Relaxed structures: P63/mmc Hf(0001) on P63/m Si3N4(10-10)

13 cells of Hf(0001) on 5 of Si3N4(10-10), with [5-4-10] along [1-213]; the film is strained by +0.1% and −3.4% in the plane and +0.6% along its normal. The learned potential PET-MAD placed the film on the substrate, for up to three pairs of terminations. DFT then relaxed up to 6 Å on each side of the interface, with the rest of the substrate held and the rest of the film rigid, and the same atoms of each slab alone.

The interface (Hf65N120Si90), relaxed in r2SCAN+rVV10:
275
Lattice="2.9027 7.5971 0 -11.6109 7.5971 0 0 0 43.2" pbc="T T F"
N -3.626 3.792 6.601
N -0.723 3.792 6.601
N -9.431 11.389 6.601
N -6.529 11.389 6.601
N -3.626 11.389 6.601
N -9.435 6.566 6.719
N -6.533 6.566 6.719
N -3.63 6.566 6.719
N -0.727 6.566 6.719
N 2.175 6.566 6.719
Si -10.887 7.366 6.78
Si -7.984 7.366 6.78
Si -5.082 7.366 6.78
Si -2.179 7.366 6.78
Si 0.724 7.366 6.78
N -10.886 8.987 6.902
N -7.983 8.987 6.902
N -5.08 8.987 6.902
N -2.178 8.987 6.902
N 0.725 8.987 6.902
Si -0.726 2.332 7.307
Si -9.434 9.929 7.307
Si -6.531 9.929 7.307
Si -3.629 9.929 7.307
Si -0.726 9.929 7.307
Si -6.531 5.009 7.674
Si -3.628 5.009 7.674
Si -0.725 5.009 7.674
Si -9.433 12.606 7.674
Si -6.53 12.606 7.674
N -7.982 5.274 8.63
N -5.079 5.274 8.63
N -2.177 5.274 8.63
N 0.726 5.274 8.63
N -7.982 12.871 8.63
N -0.725 2.349 9.063
N -9.434 9.946 9.063
N -6.531 9.946 9.063
N -3.628 9.946 9.063
N -0.725 9.946 9.063
Si -2.177 2.409 10.006
Si 0.726 2.409 10.006
Si -7.982 10.006 10.006
Si -5.079 10.006 10.006
Si -2.177 10.006 10.006
Si -7.984 5.399 10.366
Si -5.081 5.399 10.366
Si -2.179 5.399 10.366
Si 0.724 5.399 10.366
Si -7.984 12.996 10.366
N -9.436 6.233 10.808
N -6.533 6.233 10.808
N -3.63 6.233 10.808
N -0.728 6.233 10.808
N 2.175 6.233 10.808
N -5.08 3.803 11.03
N -2.177 3.803 11.03
N 0.725 3.803 11.03
N -10.886 8.612 11.024
N -7.983 8.612 11.024
N -5.08 8.612 11.024
N -2.177 8.612 11.024
N 0.725 8.612 11.024
N -7.983 11.4 11.03
N -5.08 11.4 11.03
Si -9.434 7.812 11.517
Si -6.531 7.812 11.517
Si -3.628 7.812 11.517
Si -0.726 7.812 11.517
Si 2.177 7.812 11.517
Si -5.08 3.583 12.753
Si -2.177 3.583 12.753
Si 0.726 3.583 12.753
Si -7.983 11.18 12.753
Si -5.08 11.18 12.753
N -9.434 7.597 13.231
N -6.531 7.597 13.231
N -3.628 7.597 13.231
N -0.726 7.597 13.231
N 2.177 7.597 13.231
N -3.628 2.776 13.252
N -0.726 2.776 13.252
N -9.434 10.373 13.252
N -6.531 10.373 13.252
N -3.628 10.373 13.252
N -5.08 5.169 13.453
N -2.177 5.169 13.453
N 0.726 5.169 13.453
N -7.983 12.766 13.453
N -5.08 12.766 13.453
Si -6.531 6.005 13.902
Si -3.628 6.005 13.902
Si -0.726 6.005 13.902
Si 2.177 6.005 13.902
Si -6.531 13.602 13.902
Si -0.726 1.377 14.275
Si -9.434 8.974 14.275
Si -6.531 8.974 14.275
Si -3.628 8.974 14.275
Si -0.726 8.974 14.275
N -10.885 9.003 15.224
N -7.983 9.003 15.224
N -5.08 9.003 15.224
N -2.177 9.003 15.224
N 0.726 9.003 15.224
N -9.434 6.191 15.626
N -6.531 6.191 15.626
N -3.628 6.191 15.626
N -0.726 6.191 15.626
N 2.177 6.191 15.626
Si -7.983 6.22 16.574
Si -5.08 6.22 16.574
Si -2.177 6.22 16.574
Si 0.726 6.22 16.574
Si -7.983 13.817 16.574
Si -2.177 1.592 16.947
Si -10.885 9.189 16.947
Si -7.983 9.189 16.947
Si -5.08 9.189 16.947
Si -2.177 9.189 16.947
N -3.628 2.428 17.396
N -0.726 2.428 17.396
N -9.434 10.025 17.396
N -6.531 10.025 17.396
N -3.628 10.025 17.396
N -5.08 4.821 17.597
N -2.177 4.821 17.597
N 0.726 4.821 17.597
N -10.885 7.597 17.618
N -7.983 7.597 17.618
N -5.08 7.597 17.618
N -2.177 7.597 17.618
N 0.726 7.597 17.618
N -7.983 12.418 17.597
N -5.08 12.418 17.597
Si -3.628 4.014 18.096
Si -0.726 4.014 18.096
Si -9.434 11.611 18.096
Si -6.531 11.611 18.096
Si -3.628 11.611 18.096
Si -10.885 7.382 19.332
Si -7.983 7.382 19.332
Si -5.08 7.382 19.332
Si -2.177 7.382 19.332
Si 0.726 7.382 19.332
N -3.633 3.809 19.801
N -0.725 3.809 19.804
N -9.434 6.572 19.834
N -6.532 6.573 19.837
N -3.63 6.576 19.841
N -0.725 6.578 19.849
N 2.176 6.575 19.843
N -9.434 11.396 19.81
N -6.53 11.394 19.81
N -3.631 11.4 19.812
N -10.869 8.968 20.031
N -5.085 8.969 20.022
N -2.179 8.975 20
N 0.739 8.977 20.011
N -7.981 8.965 20.05
Si -0.725 9.807 20.443
Si -0.709 2.215 20.46
Si -9.426 9.811 20.498
Si -6.527 9.805 20.493
Si -3.63 9.801 20.47
Si -6.534 5.175 20.865
Si -3.643 5.173 20.863
Si -0.735 5.171 20.867
Si -9.434 12.767 20.858
Si -6.525 12.768 20.854
N -5.089 5.207 21.828
N -2.193 5.195 21.817
N 0.724 5.178 21.822
N -7.978 12.787 21.805
N -5.083 12.795 21.821
N -3.632 2.405 22.144
N -0.691 2.445 22.167
N -6.515 10.013 22.214
N -3.624 9.961 22.185
N -9.421 10.054 22.224
Si -2.166 2.283 23.055
Si -2.156 9.898 23.11
Si 0.726 2.417 23.162
Si -7.962 10.03 23.179
Si -5.055 9.979 23.164
Si -2.216 5.136 23.545
Si 0.735 5.182 23.547
Si -7.955 12.833 23.531
Si -7.982 5.242 23.561
Si -5.104 5.189 23.57
N 0.705 8.289 23.702
N -2.138 8.371 23.946
N -10.915 8.502 23.998
N -7.969 8.54 24.049
N -6.541 13.679 24.031
N -0.748 5.915 24.093
N -3.646 5.966 24.131
N 2.196 5.969 24.076
N -6.548 6.054 24.071
N -5.042 8.494 24.07
N -5.069 3.601 24.221
N -2.16 3.558 24.218
N -7.915 11.308 24.336
N -5.039 11.279 24.29
N 0.751 3.661 24.399
Si -0.663 7.631 24.609
Si -9.426 7.745 24.6
Si 2.115 7.683 24.574
Si -6.513 7.723 24.657
Si -3.583 7.678 24.659
Hf -2.872 2.883 26.125
Hf -3.115 10.983 26.11
Hf -6.298 11.364 26.107
Hf -9.33 11.911 26.114
Hf -0.737 4.896 26.206
Hf 0.368 1.859 26.321
Hf -3.873 5.723 26.571
Hf -8.13 8.89 26.629
Hf -6.945 6.17 26.782
Hf -5.033 8.579 26.763
Hf -10.076 6.6 26.871
Hf -1.942 8.242 26.893
Hf 1.048 7.588 26.965
Hf -1.13 3.056 28.778
Hf -4.322 3.652 28.836
Hf 0.928 5.359 28.939
Hf -4.551 11.781 28.908
Hf -2.095 5.985 28.96
Hf -9.621 10.144 28.955
Hf -7.617 12.349 29.01
Hf 0.049 0.233 29.143
Hf -5.257 6.594 29.164
Hf -8.406 7.194 29.205
Hf -6.504 9.543 29.157
Hf -0.279 8.425 29.313
Hf -3.359 8.948 29.302
Hf 0.289 1.975 31.628
Hf -2.837 2.559 31.628
Hf -0.827 4.897 31.628
Hf -3.953 5.481 31.628
Hf -7.079 6.065 31.628
Hf 1.183 7.234 31.628
Hf -1.943 7.819 31.628
Hf -5.069 8.403 31.628
Hf -8.195 8.987 31.628
Hf -3.06 10.741 31.628
Hf -6.186 11.325 31.628
Hf -9.312 11.909 31.628
Hf -7.302 14.247 31.628
Hf 0.017 0.163 34.2
Hf -1.099 3.086 34.2
Hf -4.225 3.67 34.2
Hf 0.911 5.423 34.2
Hf -2.216 6.007 34.2
Hf -5.342 6.592 34.2
Hf -8.467 7.176 34.2
Hf -0.206 8.345 34.2
Hf -3.332 8.929 34.2
Hf -6.458 9.514 34.2
Hf -9.584 10.098 34.2
Hf -4.448 11.851 34.2
Hf -7.574 12.436 34.2
Hf 0.3 1.963 36.639
Hf -2.826 2.548 36.639
Hf -0.817 4.885 36.639
Hf -3.943 5.47 36.639
Hf -7.069 6.054 36.639
Hf 1.193 7.223 36.639
Hf -1.933 7.807 36.639
Hf -5.059 8.392 36.639
Hf -8.185 8.976 36.639
Hf -3.05 10.729 36.639
Hf -6.176 11.313 36.639
Hf -9.302 11.898 36.639
Hf -7.292 14.235 36.639

The strained slab of P63/mmc Hf(0001) alone (Hf65), relaxed in r2SCAN+rVV10:
65
Lattice="2.9027 7.5971 0 -11.6109 7.5971 0 0 0 23.04" pbc="T T F"
Hf 0.317 2.029 6.537
Hf -2.811 2.615 6.539
Hf -0.8 4.951 6.539
Hf -3.925 5.535 6.538
Hf -7.051 6.119 6.538
Hf -10.178 6.704 6.539
Hf 1.209 7.289 6.539
Hf -1.917 7.872 6.538
Hf -5.043 8.458 6.539
Hf -8.169 9.043 6.539
Hf -3.033 10.795 6.539
Hf -6.16 11.379 6.537
Hf -9.286 11.964 6.538
Hf 0.022 0.25 8.93
Hf -1.094 3.171 8.929
Hf -4.221 3.756 8.931
Hf 0.915 5.509 8.93
Hf -2.211 6.093 8.93
Hf -5.337 6.677 8.929
Hf -8.462 7.262 8.929
Hf -0.202 8.431 8.93
Hf -3.327 9.015 8.93
Hf -6.454 9.6 8.931
Hf -9.58 10.184 8.93
Hf -4.445 11.937 8.93
Hf -7.57 12.521 8.93
Hf 0.297 2.057 11.521
Hf -2.829 2.641 11.521
Hf -0.819 4.979 11.521
Hf -3.945 5.563 11.521
Hf -7.071 6.148 11.521
Hf -10.197 6.732 11.521
Hf 1.19 7.316 11.521
Hf -1.936 7.901 11.521
Hf -5.062 8.485 11.521
Hf -8.188 9.07 11.521
Hf -3.052 10.823 11.521
Hf -6.178 11.407 11.521
Hf -9.304 11.992 11.521
Hf 0.025 0.246 14.093
Hf -1.091 3.168 14.093
Hf -4.217 3.752 14.093
Hf 0.918 5.505 14.093
Hf -2.208 6.09 14.093
Hf -5.334 6.674 14.093
Hf -8.46 7.258 14.093
Hf -0.198 8.427 14.093
Hf -3.324 9.012 14.093
Hf -6.45 9.596 14.093
Hf -9.576 10.18 14.093
Hf -4.441 11.934 14.093
Hf -7.567 12.518 14.093
Hf 0.307 2.045 16.532
Hf -2.819 2.63 16.532
Hf -0.809 4.967 16.532
Hf -3.935 5.552 16.532
Hf -7.061 6.136 16.532
Hf -10.187 6.721 16.532
Hf 1.2 7.305 16.532
Hf -1.925 7.889 16.532
Hf -5.051 8.474 16.532
Hf -8.178 9.058 16.532
Hf -3.042 10.811 16.532
Hf -6.168 11.396 16.532
Hf -9.294 11.98 16.532
